Relaxed crystal structures

Ca2ZrTiO6 (P21/c), relaxed in r2SCAN:
{"group": "P2_1/n", "cell": {"a": 5.468, "b": 5.619, "c": 7.817, "beta": 90.25}, "sites": [["Ca", "4e", 0.9878, 0.0492, 0.2501], ["Zr", "2c", 0, 0.5, 0], ["Ti", "2b", 0.5, 0, 0], ["O", "4e", 0.094, 0.4696, 0.2582], ["O", "4e", 0.6946, 0.2881, 0.0505], ["O", "4e", 0.7114, 0.3026, 0.4511]]}

Ba3SrZr4O12 (Cmcm), relaxed in r2SCAN:
{"group": "Cmcm", "cell": {"a": 11.833, "b": 11.863, "c": 8.352}, "sites": [["Sr", "4c", 0, 0.2477, 0.25], ["Ba", "4c", 0, 0.7507, 0.25], ["Ba", "8g", 0.2506, 0.0008, 0.25], ["Zr", "4a", 0, 0, 0], ["Zr", "4b", 0, 0.5, 0], ["Zr", "8d", 0.25, 0.25, 0], ["O", "4c", 0, 0.9821, 0.25], ["O", "4c", 0, 0.4739, 0.25], ["O", "8g", 0.2466, 0.2692, 0.25], ["O", "16h", 0.1233, 0.1267, 0.0207], ["O", "16h", 0.1252, 0.3753, 0.978]]}

Ba3SrZr4O12 (P42/nmc), relaxed in r2SCAN:
{"group": "P4_2/nmc", "origin": 1, "cell": {"a": 8.355, "c": 8.391}, "sites": [["Sr", "2a", 0, 0, 0], ["Ba", "2b", 0, 0, 0.5], ["Ba", "4d", 0, 0.5, 0.0047], ["Zr", "8e", 0.25, 0.25, 0.25], ["O", "8f", 0.2586, 0.2586, 0], ["O", "8g", 0, 0.2194, 0.2357], ["O", "8g", 0, 0.2773, 0.758]]}

Ca3Zr2Ta2O12 (P-1), relaxed in r2SCAN:
{"group": "P-1", "cell": {"a": 7.908, "b": 7.909, "c": 7.896, "alpha": 89.78, "beta": 89.89, "gamma": 88.8}, "sites": [["Ca", "2i", 0.7618, 0.7752, 0.2484], ["Ca", "2i", 0.279, 0.7637, 0.2497], ["Ca", "2i", 0.7771, 0.2717, 0.2508], ["Zr", "1a", 0, 0, 0], ["Zr", "1e", 0.5, 0.5, 0], ["Zr", "1f", 0.5, 0, 0.5], ["Zr", "1g", 0, 0.5, 0.5], ["Ta", "1b", 0, 0, 0.5], ["Ta", "1c", 0, 0.5, 0], ["Ta", "1d", 0.5, 0, 0], ["Ta", "1h", 0.5, 0.5, 0.5], ["O", "2i", 0.0307, 0.938, 0.2566], ["O", "2i", 0.541, 0.4516, 0.257], ["O", "2i", 0.4472, 0.022, 0.2428], ["O", "2i", 0.9386, 0.5334, 0.2437], ["O", "2i", 0.2421, 0.5583, 0.0358], ["O", "2i", 0.743, 0.0444, 0.0537], ["O", "2i", 0.034, 0.2421, 0.4593], ["O", "2i", 0.537, 0.7428, 0.4426], ["O", "2i", 0.2558, 0.5562, 0.4642], ["O", "2i", 0.7557, 0.0418, 0.4472], ["O", "2i", 0.0385, 0.2559, 0.0368], ["O", "2i", 0.5352, 0.7558, 0.0551]]}

Ba9Zr8SnO27 (P-31m), relaxed in r2SCAN:
{"group": "P-31m", "cell": {"a": 10.28, "c": 7.269}, "sites": [["Sn", "1a", 0, 0, 0], ["Zr", "2c", "1/3", "2/3", 0], ["Zr", "6k", 0.3328, 0, 0.3327], ["Ba", "1b", 0, 0, 0.5], ["Ba", "2d", "1/3", "2/3", 0.5], ["Ba", "6k", 0.6678, 0, 0.1663], ["O", "6k", 0.1652, 0, 0.1651], ["O", "3g", 0.5, 0, 0.5], ["O", "6j", 0.1665, 0.8335, 0.5], ["O", "12l", 0.3329, 0.8332, 0.1667]]}

Ba8Hf3Zr5O24 (R-3m), relaxed in r2SCAN:
{"group": "R-3m", "cell": {"a": 5.932, "c": 58.117}, "sites": [["Hf", "3a", 0, 0, 0], ["Hf", "6c", 0, 0, 0.1251], ["Zr", "6c", 0, 0, 0.2498], ["Zr", "6c", 0, 0, 0.3749], ["Zr", "3b", 0, 0, 0.5], ["Ba", "6c", 0, 0, 0.0625], ["Ba", "6c", 0, 0, 0.1875], ["Ba", "6c", 0, 0, 0.3125], ["Ba", "6c", 0, 0, 0.4376], ["O", "18h", 0.1659, 0.8341, 0.0207], ["O", "18h", 0.5, 0.5, 0.0625], ["O", "18h", 0.8341, 0.1659, 0.1043], ["O", "18h", 0.166, 0.834, 0.1458]]}

Ba8Hf3Zr5O24 (R-3m), relaxed in HSEsol:
{"group": "R-3m", "cell": {"a": 5.875, "c": 57.563}, "sites": [["Hf", "3a", 0, 0, 0], ["Hf", "6c", 0, 0, 0.1251], ["Zr", "6c", 0, 0, 0.2499], ["Zr", "6c", 0, 0, 0.3749], ["Zr", "3b", 0, 0, 0.5], ["Ba", "6c", 0, 0, 0.0625], ["Ba", "6c", 0, 0, 0.1875], ["Ba", "6c", 0, 0, 0.3125], ["Ba", "6c", 0, 0, 0.4375], ["O", "18h", 0.1662, 0.8338, 0.0208], ["O", "18h", 0.5, 0.5, 0.0625], ["O", "18h", 0.8338, 0.1662, 0.1043], ["O", "18h", 0.1663, 0.8337, 0.1458]]}

Ba8Hf3Zr5O24 (Pm-3m), relaxed in r2SCAN:
{"group": "Pm-3m", "cell": {"a": 8.388}, "sites": [["Ba", "8g", 0.2502, 0.2502, 0.2502], ["Zr", "1a", 0, 0, 0], ["Zr", "1b", 0.5, 0.5, 0.5], ["Zr", "3d", 0.5, 0, 0], ["Hf", "3c", 0, 0.5, 0.5], ["O", "6e", 0.2502, 0, 0], ["O", "6f", 0.2491, 0.5, 0.5], ["O", "12h", 0.2511, 0.5, 0]]}
